Relaxed surfaces of Zr2GeTe (P63/mmc)

Miller indices refer to the conventional cell with roughly a = 3.9 Å, c = 13.4 Å. A slab's termination, or an adsorbate's site, needn't be the most stable one. Unless it was free, the lattice is the bulk crystal's, which may come from another functional.

A (0001) slab (4 Ge, 4 Te and 8 Zr atoms), relaxed in RPBE:
16
Lattice="3.9859 0 0 0 6.9038 0 0 0 28.5188" pbc="T T F"
Te 1.993 5.892 7.439
Zr 0 4.877 9.41
Zr 1.993 0.852 9.608
Ge 1.993 3.377 10.61
Ge 0 0.018 11.123
Zr 0 2.492 12.256
Zr 1.993 5.529 12.33
Te 1.993 1.127 14.158
Te 0 4.579 14.361
Zr 0 2.077 16.189
Zr 1.993 5.944 16.263
Ge 1.993 3.47 17.395
Ge 0 6.829 17.909
Zr 0 4.304 18.911
Zr 1.993 1.425 19.109
Te 0 2.44 21.079

A (0001) slab with N added as an adsorbate (8 Ge, 1 N, 8 Te and 16 Zr atoms), relaxed in RPBE with the first 22 atoms held:
33
Lattice="3.9859 6.9038 0 -3.9859 6.9038 0 0 0 28.5188" pbc="T T F"
Te -1.993 5.892 6.189
Te 1.993 5.892 6.189
Zr 0 4.877 8.16
Zr 0 11.78 8.16
Zr -1.993 7.756 8.358
Zr 1.993 7.756 8.358
Ge -1.993 10.281 9.36
Ge 1.993 10.281 9.36
Ge 0 0.018 9.873
Ge 0 6.922 9.873
Zr 0 2.492 11.006
Zr 0 9.396 11.006
Zr -1.993 5.529 11.08
Zr 1.993 5.529 11.08
Te -1.993 8.031 12.908
Te 1.993 8.031 12.908
Te 0 4.579 13.111
Te 0 11.483 13.111
Zr 0 2.077 14.939
Zr 0 8.981 14.939
Zr -1.993 5.944 15.013
Zr 1.993 5.944 15.013
Ge 1.993 10.352 16.17
Ge -1.995 10.348 16.391
Ge 0.064 6.868 16.568
Ge 3.922 6.868 16.569
Zr 1.993 8.302 17.898
Zr -0.378 4.571 17.962
Zr 0.378 11.474 17.962
Zr -1.993 7.626 18.16
N -1.991 5.623 18.76
Te 0.03 2.32 19.813
Te -0.03 9.225 19.812

A (0001) slab (8 Ge, 8 Te and 16 Zr atoms), relaxed in RPBE with the first 22 atoms held:
32
Lattice="3.9859 6.9038 0 -3.9859 6.9038 0 0 0 28.5188" pbc="T T F"
Te -1.993 5.892 6.189
Te 1.993 5.892 6.189
Zr 0 4.877 8.16
Zr 0 11.78 8.16
Zr -1.993 7.756 8.358
Zr 1.993 7.756 8.358
Ge -1.993 10.281 9.36
Ge 1.993 10.281 9.36
Ge 0 0.018 9.873
Ge 0 6.922 9.873
Zr 0 2.492 11.006
Zr 0 9.396 11.006
Zr -1.993 5.529 11.08
Zr 1.993 5.529 11.08
Te -1.993 8.031 12.908
Te 1.993 8.031 12.908
Te 0 4.579 13.111
Te 0 11.483 13.111
Zr 0 2.077 14.939
Zr 0 8.981 14.939
Zr -1.993 5.944 15.013
Zr 1.993 5.944 15.013
Ge -1.993 3.466 16.123
Ge 1.993 3.476 16.168
Ge 0.003 6.828 16.66
Ge -0.003 13.732 16.66
Zr -0.029 4.301 17.667
Zr 0.029 11.204 17.667
Zr -1.993 8.322 17.864
Zr 1.993 8.338 17.857
Te 0.002 2.43 19.832
Te -0.002 9.333 19.832

A (10-10) slab (6 Ge, 6 Te and 12 Zr atoms), relaxed in RPBE:
24
Lattice="3.9859 0 0 0 13.5188 0 0 0 26.5063" pbc="T T F"
Te 1.993 3.38 7.561
Zr 0 1.59 8.989
Zr 0 5.169 8.989
Ge 1.993 6.864 9.641
Ge 1.993 13.414 9.641
Zr 0 8.089 11.015
Zr 0 12.189 11.015
Te 0 3.38 11.19
Te 1.993 10.139 11.969
Zr 1.993 1.393 12.137
Zr 1.993 5.366 12.137
Ge 0 0 13.253
Ge 0 6.759 13.253
Zr 1.993 8.152 14.37
Zr 1.993 12.126 14.37
Te 1.993 3.38 14.537
Te 0 10.139 15.316
Zr 0 1.33 15.492
Zr 0 5.43 15.492
Ge 1.993 0.105 16.865
Ge 1.993 6.655 16.865
Zr 0 8.35 17.518
Zr 0 11.928 17.518
Te 1.993 10.139 18.946

A (10-10) slab with N added as an adsorbate (12 Ge, 1 N, 12 Te and 24 Zr atoms), relaxed in RPBE with the first 38 atoms held:
49
Lattice="7.9718 0 0 0 13.5188 0 0 0 26.5063" pbc="T T F"
Te 1.993 3.38 6.311
Te 5.979 3.38 6.311
Zr 0 1.59 7.739
Zr 3.986 1.59 7.739
Zr 0 5.169 7.739
Zr 3.986 5.169 7.739
Ge 1.993 6.864 8.391
Ge 5.979 6.864 8.391
Ge 1.993 13.414 8.391
Ge 5.979 13.414 8.391
Zr 0 8.089 9.765
Zr 3.986 8.089 9.765
Zr 0 12.189 9.765
Zr 3.986 12.189 9.765
Te 0 3.38 9.94
Te 3.986 3.38 9.94
Te 1.993 10.139 10.719
Te 5.979 10.139 10.719
Zr 1.993 1.393 10.887
Zr 5.979 1.393 10.887
Zr 1.993 5.366 10.887
Zr 5.979 5.366 10.887
Ge 0 0 12.003
Ge 3.986 0 12.003
Ge 0 6.759 12.003
Ge 3.986 6.759 12.003
Zr 1.993 8.152 13.12
Zr 5.979 8.152 13.12
Zr 1.993 12.126 13.12
Zr 5.979 12.126 13.12
Te 1.993 3.38 13.287
Te 5.979 3.38 13.287
Te 0 10.139 14.066
Te 3.986 10.139 14.066
Zr 0 1.33 14.242
Zr 3.986 1.33 14.242
Zr 0 5.43 14.242
Zr 3.986 5.43 14.242
Ge 1.993 0.092 15.565
Ge 5.979 0.123 15.606
Ge 1.993 6.484 15.57
Ge 5.979 6.78 15.634
Zr 4.001 11.94 16.282
Zr 7.957 11.94 16.282
Zr 0.221 8.386 16.433
Zr 3.765 8.386 16.433
N 1.993 7.65 17.152
Te 5.979 10.125 17.72
Te 1.993 10.648 17.991

A (10-10) slab with N added as an adsorbate (12 Ge, 1 N, 12 Te and 24 Zr atoms), relaxed in RPBE with the first 38 atoms held:
49
Lattice="7.9718 0 0 0 13.5188 0 0 0 26.5063" pbc="T T F"
Te 1.993 3.38 6.311
Te 5.979 3.38 6.311
Zr 0 1.59 7.739
Zr 3.986 1.59 7.739
Zr 0 5.169 7.739
Zr 3.986 5.169 7.739
Ge 1.993 6.864 8.391
Ge 5.979 6.864 8.391
Ge 1.993 13.414 8.391
Ge 5.979 13.414 8.391
Zr 0 8.089 9.765
Zr 3.986 8.089 9.765
Zr 0 12.189 9.765
Zr 3.986 12.189 9.765
Te 0 3.38 9.94
Te 3.986 3.38 9.94
Te 1.993 10.139 10.719
Te 5.979 10.139 10.719
Zr 1.993 1.393 10.887
Zr 5.979 1.393 10.887
Zr 1.993 5.366 10.887
Zr 5.979 5.366 10.887
Ge 0 0 12.003
Ge 3.986 0 12.003
Ge 0 6.759 12.003
Ge 3.986 6.759 12.003
Zr 1.993 8.152 13.12
Zr 5.979 8.152 13.12
Zr 1.993 12.126 13.12
Zr 5.979 12.126 13.12
Te 1.993 3.38 13.287
Te 5.979 3.38 13.287
Te 0 10.139 14.066
Te 3.986 10.139 14.066
Zr 0 1.33 14.242
Zr 3.986 1.33 14.242
Zr 0 5.43 14.242
Zr 3.986 5.43 14.242
Ge 1.992 0.103 15.619
Ge 5.983 0.103 15.61
Ge 2.105 6.685 15.588
Ge 5.881 6.672 15.623
N 7.902 6.249 16.165
Zr 0.014 8.3 16.315
Zr 3.972 8.403 16.295
Zr 3.993 11.941 16.274
Zr 7.97 11.929 16.264
Te 1.997 10.163 17.744
Te 5.988 10.159 17.733

A (10-10) slab (12 Ge, 12 Te and 24 Zr atoms), relaxed in RPBE with the first 38 atoms held:
48
Lattice="7.9718 0 0 0 13.5188 0 0 0 26.5063" pbc="T T F"
Te 1.993 3.38 6.311
Te 5.979 3.38 6.311
Zr 0 1.59 7.739
Zr 3.986 1.59 7.739
Zr 0 5.169 7.739
Zr 3.986 5.169 7.739
Ge 1.993 6.864 8.391
Ge 5.979 6.864 8.391
Ge 1.993 13.414 8.391
Ge 5.979 13.414 8.391
Zr 0 8.089 9.765
Zr 3.986 8.089 9.765
Zr 0 12.189 9.765
Zr 3.986 12.189 9.765
Te 0 3.38 9.94
Te 3.986 3.38 9.94
Te 1.993 10.139 10.719
Te 5.979 10.139 10.719
Zr 1.993 1.393 10.887
Zr 5.979 1.393 10.887
Zr 1.993 5.366 10.887
Zr 5.979 5.366 10.887
Ge 0 0 12.003
Ge 3.986 0 12.003
Ge 0 6.759 12.003
Ge 3.986 6.759 12.003
Zr 1.993 8.152 13.12
Zr 5.979 8.152 13.12
Zr 1.993 12.126 13.12
Zr 5.979 12.126 13.12
Te 1.993 3.38 13.287
Te 5.979 3.38 13.287
Te 0 10.139 14.066
Te 3.986 10.139 14.066
Zr 0 1.33 14.242
Zr 3.986 1.33 14.242
Zr 0 5.43 14.242
Zr 3.986 5.43 14.242
Ge 1.993 0.101 15.613
Ge 5.979 0.104 15.615
Ge 1.993 6.655 15.615
Ge 5.979 6.656 15.614
Zr 0 8.352 16.269
Zr 3.986 8.352 16.269
Zr -0.001 11.926 16.269
Zr 3.986 11.926 16.269
Te 1.993 10.143 17.7
Te 5.979 10.137 17.699
